Relaxed structures from a DFT study of As on Ge's site at the 90° Shockley partial in Ge (Fd-3m)

They can include metastable forms and reference structures, such as a clean host or a free molecule. Learned potentials proposed many of the starting structures, and made any amorphous part.

The defect in the dipole's cell (AsGe575, charge +1), relaxed in r2SCAN:
576
Lattice="19.6782 -19.7375 0.0104 21.9969 19.7375 -0.0297 0 0 16.0607" pbc="T T T"
Ge 20.509 -16.853 0.015
Ge 22.79 -16.015 0.013
Ge 15.732 -13.562 0.011
Ge 22.697 -13.557 0.009
Ge 18.056 -12.739 0.013
Ge 24.976 -12.692 0.007
Ge 11.009 -10.295 0.016
Ge 18.02 -10.27 0.009
Ge 24.948 -10.25 0.003
Ge 20.344 -9.451 0.007
Ge 20.373 -6.988 0.008
Ge 27.268 -6.993 -0.005
Ge 15.732 -6.158 0.002
Ge 22.699 -6.164 0.004
Ge 29.576 -6.193 0.017
Ge 8.613 -6.145 0.009
Ge 15.834 -3.688 0.002
Ge 22.803 -3.702 0.004
Ge 29.605 -3.748 0.026
Ge 3.831 -2.878 0.02
Ge 18.207 -2.878 0.002
Ge 25.136 -2.878 -0.005
Ge 18.521 -0.426 0.009
Ge 1.131 0.419 0.031
Ge 20.856 0.418 -0.011
Ge 7.673 2.918 -0.005
Ge 21.15 2.871 0.001
Ge 35.526 2.875 0.006
Ge 14.357 3.02 0.016
Ge 30.612 3.59 0.041
Ge 23.497 3.702 0
Ge 37.855 3.704 -0.007
Ge 16.66 3.765 0.003
Ge 30.646 6.092 0.014
Ge 16.72 6.201 0.006
Ge 23.607 6.163 -0.001
Ge 32.995 6.935 -0.012
Ge 19.025 7.005 -0.001
Ge 25.949 6.974 0.001
Ge 25.982 9.443 -0.003
Ge 12.157 9.457 -0.014
Ge 19.047 9.453 0.001
Ge 14.457 10.252 0.023
Ge 21.35 10.279 -0.007
Ge 28.315 10.26 0.009
Ge 21.317 12.736 -0.009
Ge 28.291 12.738 -0.005
Ge 16.72 13.493 -0.014
Ge 23.621 13.561 -0.011
Ge 23.527 16.022 -0.013
Ge 18.897 16.808 -0.016
Ge 3.497 -0.415 0.081
Ge 7.95 0.45 0.072
Ge 14.43 12.685 0.058
Ge 31.919 -2.991 0.15
Ge 13.925 0.642 0.275
Ge 32.458 -0.643 0.668
Ge 11.605 0.649 1.304
Ge 34.76 -0.63 1.745
Ge 11.042 3.002 1.841
Ge 12.198 -6.082 1.943
Ge 12.234 -3.577 1.875
Ge 24.34 0.407 1.937
Ge 8.717 7.069 1.937
Ge 17.054 -16.845 2.031
Ge 19.349 -16.01 2.025
Ge 19.237 -13.554 2.019
Ge 26.126 -13.525 1.999
Ge 14.506 -12.794 2.02
Ge 21.54 -12.729 2.015
Ge 14.502 -10.295 2.009
Ge 21.504 -10.272 2.012
Ge 28.378 -10.247 1.982
Ge 16.842 -9.462 2.02
Ge 30.692 -9.493 2.002
Ge 9.838 -9.438 2.025
Ge 23.807 -9.438 2.012
Ge 30.683 -7.073 2.009
Ge 16.875 -6.982 2.022
Ge 23.833 -6.987 2.011
Ge 9.845 -6.927 2.012
Ge 19.221 -6.17 2.017
Ge 26.143 -6.17 2.003
Ge 5.035 -3.689 2.034
Ge 19.327 -3.702 2.021
Ge 26.233 -3.717 2.005
Ge 35.229 -3.024 2.008
Ge 21.676 -2.875 2.009
Ge 28.546 -2.915 2.043
Ge 7.356 -2.827 2.043
Ge 14.679 -2.816 1.987
Ge 28.805 -0.454 1.96
Ge 21.966 -0.42 1.99
Ge 17.492 0.424 2.039
Ge 39.362 0.43 2.002
Ge 4.266 2.888 2.014
Ge 17.717 2.881 2.015
Ge 24.655 2.86 1.994
Ge 34.156 3.52 2.022
Ge 27.049 3.646 1.99
Ge 20.039 3.705 2.011
Ge 6.511 3.77 1.98
Ge 13.271 3.898 1.997
Ge 27.126 6.128 1.996
Ge 34.163 6.054 1.988
Ge 20.144 6.162 2.007
Ge 13.298 6.303 2.011
Ge 29.487 6.922 2.039
Ge 15.608 7.033 2.014
Ge 22.464 6.994 2.005
Ge 29.507 9.427 2.014
Ge 15.61 9.46 2.026
Ge 22.499 9.455 2.004
Ge 17.903 10.276 2.009
Ge 24.82 10.279 2.002
Ge 17.867 12.72 2.01
Ge 24.796 12.745 2
Ge 20.154 13.549 2
Ge 27.116 13.579 2.002
Ge 20.058 16.001 1.999
Ge 22.334 16.844 1.991
Ge 22.015 19.306 1.994
Ge 32.972 -6.278 2.104
Ge 15.177 -0.384 2.085
Ge 4.669 0.436 2.088
Ge 31.696 2.758 2.116
Ge 32.955 -3.851 2.164
Ge 7.084 -0.356 2.196
Ge 31.098 0.353 2.426
Ge 11.74 -0.356 3.608
Ge 35.783 0.368 3.837
Ge 11.131 -2.765 3.91
Ge 38.183 -0.447 3.947
Ge 27.663 0.382 3.939
Ge 9.887 3.854 3.861
Ge 9.872 6.277 3.921
Ge 20.516 -16.849 4.032
Ge 22.795 -16.008 4.031
Ge 15.731 -13.575 4.023
Ge 22.692 -13.558 4.023
Ge 18.052 -12.746 4.024
Ge 24.979 -12.727 4.016
Ge 11.008 -10.305 4.025
Ge 18.024 -10.28 4.021
Ge 24.939 -10.284 4.015
Ge 20.345 -9.458 4.019
Ge 27.232 -9.466 3.998
Ge 13.335 -9.428 4.009
Ge 20.377 -6.997 4.019
Ge 27.232 -7.039 4.009
Ge 13.352 -6.923 3.985
Ge 29.542 -6.309 4.014
Ge 22.697 -6.166 4.017
Ge 8.683 -6.056 4.03
Ge 15.714 -6.13 4.027
Ge 29.568 -3.904 4.027
Ge 36.338 -3.773 4.048
Ge 22.8 -3.709 4.013
Ge 15.789 -3.648 4.034
Ge 8.671 -3.534 4.023
Ge 3.801 -2.888 4.03
Ge 18.184 -2.863 4.029
Ge 25.122 -2.885 4.008
Ge 3.472 -0.424 4.033
Ge 25.349 -0.428 3.984
Ge 1.143 0.425 4.009
Ge 20.874 0.416 4.034
Ge 28.158 2.813 4.037
Ge 35.494 2.833 3.991
Ge 14.293 2.908 3.981
Ge 21.163 2.871 4.014
Ge 7.621 3.017 4.014
Ge 16.605 3.711 4.018
Ge 23.512 3.699 4.003
Ge 37.814 3.695 3.995
Ge 16.697 6.165 4.02
Ge 23.62 6.166 4.006
Ge 32.997 6.919 4.012
Ge 19.007 6.982 4.013
Ge 25.965 6.98 4.002
Ge 12.159 7.072 4.014
Ge 19.036 9.434 4.012
Ge 12.152 9.49 4.022
Ge 26.001 9.46 4.004
Ge 14.465 10.244 4.041
Ge 21.339 10.268 4.012
Ge 28.34 10.295 4.013
Ge 21.308 12.725 4.01
Ge 28.338 12.791 4.005
Ge 16.718 13.52 4.025
Ge 23.609 13.552 4.005
Ge 23.505 16.009 4
Ge 18.905 16.841 4.003
Ge 18.501 -0.41 4.086
Ge 14.034 0.446 4.064
Ge 30.642 6.08 4.08
Ge 14.448 12.666 4.077
Ge 31.796 -3.007 4.186
Ge 30.602 3.576 4.154
Ge 8.048 0.628 4.3
Ge 31.234 -0.657 4.727
Ge 10.358 0.64 5.342
Ge 28.913 -0.646 5.751
Ge 34.887 -0.457 5.949
Ge 39.355 0.415 5.948
Ge 10.92 2.981 5.87
Ge 17.022 -16.86 6.035
Ge 19.325 -16.024 6.037
Ge 19.226 -13.565 6.035
Ge 26.123 -13.51 6.039
Ge 14.553 -12.737 6.029
Ge 21.531 -12.74 6.033
Ge 14.528 -10.259 6.014
Ge 21.493 -10.283 6.03
Ge 28.384 -10.259 6.001
Ge 23.797 -9.457 6.022
Ge 30.683 -9.463 6.037
Ge 9.837 -9.446 6.036
Ge 16.862 -9.445 6.026
Ge 16.892 -6.975 6.023
Ge 23.816 -7.01 6.025
Ge 30.677 -7.042 6.045
Ge 9.845 -6.939 6.033
Ge 19.234 -6.166 6.025
Ge 26.121 -6.205 6.017
Ge 12.192 -6.091 6.01
Ge 26.18 -3.769 6.02
Ge 5.016 -3.711 6.027
Ge 19.342 -3.704 6.024
Ge 12.221 -3.587 5.985
Ge 28.483 -3.024 6.008
Ge 21.69 -2.873 6.022
Ge 35.168 -2.924 6.029
Ge 7.318 -2.823 6.019
Ge 21.985 -0.421 6.034
Ge 24.32 0.423 6.014
Ge 4.271 2.9 6.028
Ge 17.704 2.874 6.028
Ge 24.632 2.875 6.022
Ge 13.231 3.742 5.998
Ge 20.036 3.698 6.019
Ge 27.004 3.687 6.022
Ge 34.31 3.668 6.032
Ge 6.521 3.793 6.043
Ge 34.232 6.144 6.015
Ge 13.265 6.188 6.006
Ge 20.142 6.16 6.02
Ge 27.108 6.156 6.021
Ge 8.732 7.046 5.956
Ge 15.572 6.989 6.028
Ge 22.466 6.983 6.015
Ge 15.593 9.429 6.045
Ge 22.499 9.445 6.016
Ge 29.497 9.451 6.029
Ge 17.894 10.246 6.02
Ge 24.82 10.265 6.014
Ge 17.87 12.689 6.017
Ge 24.79 12.732 6.01
Ge 20.149 13.552 6.015
Ge 27.108 13.56 6.011
Ge 20.063 16.01 6.014
Ge 22.342 16.851 6.009
Ge 22.04 19.317 5.983
Ge 32.976 -6.27 6.089
Ge 32.952 -3.849 6.143
Ge 14.633 -2.814 6.067
Ge 6.801 -0.386 6.128
Ge 4.497 0.432 6.066
Ge 17.321 0.429 6.096
Ge 31.988 2.8 6.139
Ge 29.462 6.963 6.053
Ge 14.894 -0.346 6.203
Ge 32.612 0.389 6.434
Ge 10.226 -0.39 7.621
Ge 10.851 -2.803 7.916
Ge 27.945 0.344 7.852
Ge 36.041 0.385 7.923
Ge 9.889 3.841 7.911
Ge 20.507 -16.853 8.045
Ge 22.788 -16.016 8.044
Ge 15.738 -13.56 8.042
Ge 22.697 -13.558 8.04
Ge 18.056 -12.733 8.044
Ge 24.975 -12.692 8.037
Ge 11.009 -10.295 8.046
Ge 18.023 -10.266 8.04
Ge 24.948 -10.25 8.034
Ge 13.345 -9.452 8.024
Ge 20.346 -9.448 8.038
Ge 27.249 -9.434 8.008
Ge 13.378 -6.964 8.001
Ge 20.375 -6.985 8.038
Ge 27.268 -6.994 8.025
Ge 15.733 -6.158 8.032
Ge 22.7 -6.162 8.034
Ge 29.575 -6.194 8.047
Ge 8.613 -6.146 8.039
Ge 36.325 -3.798 8.01
Ge 8.529 -3.669 8.028
Ge 15.835 -3.688 8.033
Ge 22.804 -3.701 8.035
Ge 18.207 -2.878 8.032
Ge 25.137 -2.877 8.026
Ge 18.522 -0.425 8.04
Ge 25.519 -0.433 7.959
Ge 38.342 -0.438 7.985
Ge 20.857 0.418 8.02
Ge 28.206 2.812 7.986
Ge 35.528 2.822 8.034
Ge 7.672 2.918 8.025
Ge 21.151 2.871 8.032
Ge 14.357 3.019 8.046
Ge 23.498 3.702 8.03
Ge 37.828 3.712 8.025
Ge 16.659 3.765 8.033
Ge 30.649 6.09 8.044
Ge 16.719 6.201 8.036
Ge 23.608 6.164 8.029
Ge 9.864 6.263 7.965
Ge 32.997 6.937 8.019
Ge 12.163 7.036 8.009
Ge 19.025 7.006 8.029
Ge 25.949 6.974 8.031
Ge 25.982 9.443 8.028
Ge 12.157 9.456 8.016
Ge 19.046 9.455 8.032
Ge 21.35 10.28 8.023
Ge 28.315 10.26 8.039
Ge 21.316 12.736 8.021
Ge 28.29 12.738 8.025
Ge 16.719 13.505 8.015
Ge 23.62 13.563 8.019
Ge 23.526 16.023 8.017
Ge 18.896 16.833 8.014
Ge 29.608 -3.748 8.056
Ge 3.831 -2.877 8.051
Ge 3.494 -0.414 8.112
Ge 1.13 0.417 8.062
Ge 7.946 0.449 8.102
Ge 30.617 3.587 8.068
Ge 14.457 10.252 8.053
Ge 14.432 12.684 8.087
Ge 31.919 -2.987 8.183
Ge 13.924 0.642 8.305
Ge 32.481 -0.646 8.71
Ge 11.604 0.649 9.334
Ge 34.792 -0.637 9.753
Ge 12.234 -3.577 9.905
Ge 11.042 3.001 9.871
Ge 17.051 -16.85 10.048
Ge 19.238 -13.553 10.047
Ge 26.124 -13.526 10.029
Ge 14.505 -12.791 10.046
Ge 21.54 -12.729 10.045
Ge 14.503 -10.294 10.04
Ge 21.504 -10.272 10.042
Ge 28.376 -10.249 10.012
Ge 16.842 -9.461 10.049
Ge 30.689 -9.496 10.032
Ge 23.808 -9.438 10.043
Ge 30.681 -7.078 10.039
Ge 23.834 -6.986 10.041
Ge 9.845 -6.927 10.043
Ge 19.221 -6.169 10.048
Ge 26.144 -6.169 10.034
Ge 12.198 -6.082 9.973
Ge 26.235 -3.716 10.036
Ge 35.221 -3.024 10.037
Ge 21.677 -2.874 10.04
Ge 14.679 -2.816 10.017
Ge 28.805 -0.451 9.99
Ge 21.968 -0.419 10.021
Ge 24.341 0.407 9.969
Ge 39.372 0.424 10.011
Ge 4.265 2.887 10.045
Ge 17.717 2.881 10.046
Ge 24.656 2.86 10.025
Ge 34.169 3.533 10.024
Ge 27.049 3.646 10.019
Ge 20.039 3.706 10.041
Ge 6.509 3.769 10.01
Ge 13.271 3.898 10.027
Ge 27.126 6.128 10.027
Ge 34.162 6.055 10.021
Ge 20.144 6.163 10.037
Ge 13.298 6.303 10.041
Ge 15.607 7.034 10.044
Ge 22.464 6.994 10.035
Ge 8.716 7.067 9.967
Ge 29.507 9.427 10.044
Ge 22.499 9.456 10.034
Ge 17.902 10.28 10.039
Ge 24.82 10.279 10.032
Ge 17.865 12.724 10.037
Ge 24.796 12.746 10.03
Ge 20.153 13.552 10.03
Ge 27.116 13.58 10.033
Ge 20.056 16.002 10.018
Ge 22.332 16.846 10.021
Ge 22.018 19.308 10.031
Ge 19.345 -16.01 10.053
Ge 9.839 -9.438 10.056
Ge 16.876 -6.981 10.052
Ge 32.968 -6.286 10.131
Ge 5.034 -3.689 10.065
Ge 19.328 -3.701 10.051
Ge 28.548 -2.912 10.072
Ge 7.356 -2.827 10.074
Ge 15.177 -0.384 10.115
Ge 4.666 0.435 10.12
Ge 17.492 0.424 10.069
Ge 31.709 2.763 10.141
Ge 29.488 6.922 10.067
Ge 15.61 9.461 10.056
Ge 32.956 -3.863 10.188
Ge 7.081 -0.356 10.228
Ge 31.1 0.357 10.44
Ge 11.74 -0.357 11.638
Ge 11.131 -2.765 11.94
Ge 35.776 0.362 11.851
Ge 9.887 3.854 11.892
Ge 15.731 -13.575 12.047
Ge 24.979 -12.727 12.047
Ge 24.939 -10.283 12.045
Ge 20.345 -9.458 12.049
Ge 27.232 -9.466 12.028
Ge 13.335 -9.428 12.039
Ge 20.377 -6.996 12.049
Ge 27.233 -7.038 12.04
Ge 13.352 -6.922 12.016
Ge 29.543 -6.308 12.042
Ge 22.697 -6.166 12.047
Ge 22.801 -3.709 12.043
Ge 25.123 -2.884 12.038
Ge 25.35 -0.428 12.016
Ge 38.179 -0.447 11.954
Ge 1.143 0.425 12.042
Ge 27.666 0.382 11.97
Ge 35.495 2.83 11.998
Ge 14.293 2.908 12.012
Ge 21.163 2.872 12.045
Ge 7.621 3.017 12.044
Ge 16.605 3.711 12.049
Ge 23.512 3.699 12.033
Ge 37.814 3.695 12.013
Ge 23.62 6.166 12.036
Ge 9.872 6.277 11.951
Ge 32.997 6.922 12.039
Ge 19.007 6.983 12.043
Ge 25.965 6.98 12.032
Ge 12.159 7.071 12.045
Ge 19.036 9.434 12.041
Ge 26.001 9.46 12.034
Ge 21.339 10.268 12.042
Ge 28.34 10.294 12.043
Ge 21.307 12.725 12.037
Ge 28.339 12.791 12.035
Ge 23.609 13.552 12.036
Ge 23.505 16.009 12.028
Ge 18.905 16.841 12.024
Ge 20.516 -16.849 12.059
Ge 22.795 -16.008 12.062
Ge 22.692 -13.557 12.053
Ge 18.052 -12.746 12.052
Ge 11.008 -10.304 12.059
Ge 18.023 -10.28 12.051
Ge 8.683 -6.056 12.061
Ge 15.714 -6.13 12.057
Ge 29.569 -3.903 12.055
Ge 36.338 -3.773 12.068
Ge 15.789 -3.648 12.065
Ge 8.671 -3.534 12.054
Ge 3.8 -2.888 12.062
Ge 18.184 -2.863 12.06
Ge 3.472 -0.424 12.07
Ge 18.5 -0.409 12.116
Ge 14.034 0.446 12.094
Ge 20.874 0.417 12.064
Ge 28.157 2.813 12.066
Ge 30.641 6.083 12.11
Ge 16.697 6.165 12.05
Ge 12.151 9.49 12.052
Ge 14.465 10.242 12.071
Ge 14.448 12.663 12.105
Ge 16.716 13.52 12.056
Ge 31.801 -3.009 12.208
Ge 30.599 3.578 12.17
Ge 8.048 0.628 12.33
Ge 31.241 -0.657 12.739
Ge 10.358 0.64 13.372
Ge 28.92 -0.643 13.781
Ge 10.921 2.982 13.9
Ge 14.527 -10.26 14.045
Ge 28.385 -10.258 14.031
Ge 26.122 -6.204 14.048
Ge 12.192 -6.09 14.04
Ge 12.221 -3.587 14.015
Ge 28.486 -3.022 14.036
Ge 7.318 -2.823 14.05
Ge 34.856 -0.469 13.965
Ge 24.319 0.423 14.044
Ge 39.345 0.42 13.952
Ge 13.231 3.742 14.028
Ge 20.036 3.698 14.049
Ge 34.303 3.66 14.032
Ge 34.233 6.145 14.047
Ge 13.266 6.188 14.037
Ge 20.142 6.159 14.05
Ge 8.733 7.047 13.986
Ge 22.466 6.983 14.046
Ge 22.499 9.445 14.046
Ge 24.82 10.264 14.044
Ge 17.87 12.686 14.045
Ge 24.791 12.731 14.04
Ge 20.149 13.55 14.044
Ge 27.108 13.56 14.041
Ge 20.064 16.008 14.032
Ge 22.343 16.848 14.039
Ge 22.037 19.314 14.019
Ge 17.025 -16.856 14.051
Ge 19.33 -16.024 14.065
Ge 19.226 -13.564 14.063
Ge 26.124 -13.509 14.069
Ge 14.555 -12.74 14.055
Ge 21.531 -12.741 14.063
Ge 21.493 -10.284 14.06
Ge 23.797 -9.457 14.053
Ge 30.685 -9.461 14.067
Ge 9.837 -9.444 14.067
Ge 16.861 -9.446 14.056
Ge 16.891 -6.976 14.053
Ge 23.816 -7.009 14.055
Ge 30.678 -7.04 14.075
Ge 9.845 -6.938 14.064
Ge 32.979 -6.271 14.118
Ge 19.233 -6.167 14.055
Ge 26.181 -3.768 14.05
Ge 5.017 -3.712 14.058
Ge 19.342 -3.705 14.054
Ge 21.689 -2.874 14.053
Ge 35.176 -2.939 14.065
Ge 14.633 -2.814 14.098
Ge 21.984 -0.421 14.065
Ge 4.501 0.433 14.098
Ge 17.32 0.429 14.126
Ge 4.272 2.9 14.058
Ge 17.704 2.874 14.059
Ge 24.632 2.875 14.052
Ge 27.004 3.687 14.051
Ge 6.522 3.794 14.073
Ge 27.107 6.157 14.052
Ge 15.573 6.988 14.059
Ge 29.461 6.964 14.082
Ge 15.593 9.428 14.076
Ge 29.497 9.452 14.059
Ge 17.894 10.244 14.051
Ge 32.95 -3.847 14.17
Ge 6.804 -0.385 14.16
Ge 14.894 -0.346 14.233
Ge 31.976 2.813 14.165
Ge 32.592 0.403 14.469
Ge 10.228 -0.39 15.651
Ge 10.852 -2.802 15.947
Ge 27.947 0.344 15.883
Ge 9.89 3.842 15.942
Ge 27.25 -9.433 16.039
Ge 13.378 -6.964 16.031
Ge 36.324 -3.809 16.045
Ge 38.386 -0.454 16.012
Ge 25.519 -0.433 15.989
As 36.04 0.381 15.952
Ge 28.203 2.812 16.017
Ge 9.865 6.264 15.996
Ge 12.164 7.037 16.039
Ge 13.345 -9.453 16.054
Ge 8.529 -3.668 16.058
